Relaxed surfaces of LiMnIr6 (Fm-3m)

Miller indices refer to the conventional cell with roughly a = 7.6 Å. A slab's termination, or an adsorbate's site, needn't be the most stable one. Unless it was free, the lattice is the bulk crystal's, which may come from another functional.

A (111) slab (48 Ir, 8 Li and 8 Mn atoms), relaxed in r2SCAN with the first 32 atoms held:
64
Lattice="5.3681 0 0 0 9.304 0 0 0 29.6681" pbc="T T F"
Ir 1.342 0.786 11.544
Ir 4.026 0.786 11.544
Li 0 3.112 11.544
Ir 2.684 3.112 11.544
Ir 1.342 5.438 11.544
Ir 4.026 5.438 11.544
Ir 0 7.764 11.544
Li 2.684 7.764 11.544
Ir 0 1.554 13.741
Mn 2.684 1.555 13.734
Ir 1.339 3.882 13.732
Ir 4.029 3.882 13.732
Mn 0 6.207 13.734
Ir 2.684 6.206 13.741
Ir 1.345 8.534 13.732
Ir 4.023 8.534 13.732
Li 0 0.016 15.927
Ir 2.684 0.016 15.927
Ir 1.342 2.342 15.927
Ir 4.026 2.342 15.927
Ir 0 4.668 15.927
Li 2.684 4.668 15.927
Ir 1.342 6.994 15.927
Ir 4.026 6.994 15.927
Ir 1.345 0.802 18.122
Ir 4.023 0.802 18.122
Mn 0 3.129 18.12
Ir 2.684 3.13 18.113
Ir 1.339 5.454 18.122
Ir 4.029 5.454 18.122
Ir 0 7.782 18.113
Mn 2.684 7.781 18.12
Li 2.684 1.529 6.94
Li 0 6.181 6.94
Ir 0 1.575 7.239
Ir 1.378 3.882 7.243
Ir 3.99 3.882 7.243
Ir 2.684 6.227 7.239
Ir 1.306 8.534 7.243
Ir 4.062 8.534 7.243
Ir 2.684 0.021 9.335
Ir 1.364 2.321 9.337
Ir 4.004 2.321 9.337
Ir 0 4.673 9.335
Ir 1.32 6.973 9.337
Ir 4.048 6.973 9.337
Mn 0 0.011 9.411
Mn 2.684 4.663 9.411
Ir 0 1.585 20.294
Li 2.684 1.582 20.259
Ir 1.343 3.906 20.297
Ir 4.026 3.906 20.297
Li 0 6.234 20.259
Ir 2.684 6.237 20.294
Ir 1.342 8.558 20.297
Ir 4.027 8.558 20.297
Ir 2.684 0.06 22.433
Ir 1.367 2.343 22.433
Ir 4.001 2.343 22.433
Ir 0 4.712 22.433
Ir 1.317 6.995 22.433
Ir 4.051 6.995 22.433
Mn 0 0.039 22.562
Mn 2.684 4.691 22.562

A (331) slab (48 Ir, 8 Li and 8 Mn atoms, net moment 0.3 μB), relaxed in r2SCAN with the first 24 atoms held:
64
Lattice="5.3681 0 0 -2.6841 11.7107 0 0 0 27.3837" pbc="T T F"
Ir 1.345 3.393 11.51
Ir 4.023 3.393 11.51
Ir 0 9.238 11.525
Mn 2.684 9.234 11.519
Ir 0 5.542 12.384
Li 2.684 5.542 12.384
Ir -1.342 11.398 12.384
Ir 1.342 11.398 12.384
Ir 0 1.846 13.243
Mn 2.684 1.85 13.249
Ir -1.345 7.691 13.258
Ir 1.345 7.691 13.258
Ir 1.342 4 14.125
Ir 4.026 4 14.125
Li 0 9.856 14.125
Ir 2.684 9.856 14.125
Ir 1.339 0.309 14.992
Ir 4.029 0.309 14.992
Mn 0 6.15 15.002
Ir 2.684 6.154 15.008
Li 0 2.458 15.867
Ir 2.684 2.458 15.867
Ir -1.342 8.313 15.867
Ir 1.342 8.313 15.867
Li 2.684 4.248 7.052
Ir -1.284 10.258 7.298
Ir 1.284 10.258 7.298
Ir 0 4.333 7.37
Mn 2.685 0.687 8.029
Ir 0 0.637 8.099
Ir -1.318 6.414 8.119
Ir 1.319 6.414 8.119
Ir 2.683 8.553 8.652
Ir 1.352 2.739 8.869
Ir 4.016 2.739 8.869
Li 0 8.611 8.91
Mn 0 4.944 9.849
Ir 2.684 4.925 9.786
Ir -1.364 10.777 9.804
Ir 1.364 10.777 9.804
Ir -1.361 7.124 10.648
Ir 1.361 7.124 10.648
Li 0 1.241 10.668
Ir 2.685 1.215 10.678
Ir 1.334 4.587 16.741
Ir 4.034 4.586 16.741
Ir 0 10.478 16.743
Mn 2.684 10.477 16.693
Li 2.684 6.769 17.517
Ir 1.349 0.896 17.597
Ir 4.019 0.897 17.597
Ir 0 6.781 17.555
Mn 2.684 3.086 18.49
Ir -1.366 8.939 18.492
Ir 1.366 8.939 18.492
Ir 0 3.13 18.715
Ir 1.375 5.282 19.27
Ir 3.994 5.282 19.271
Ir 2.683 11.083 19.253
Li 0 10.877 19.567
Ir 2.685 7.352 20.02
Ir 1.398 1.436 20.084
Ir 3.97 1.436 20.084
Mn 0 7.402 20.163
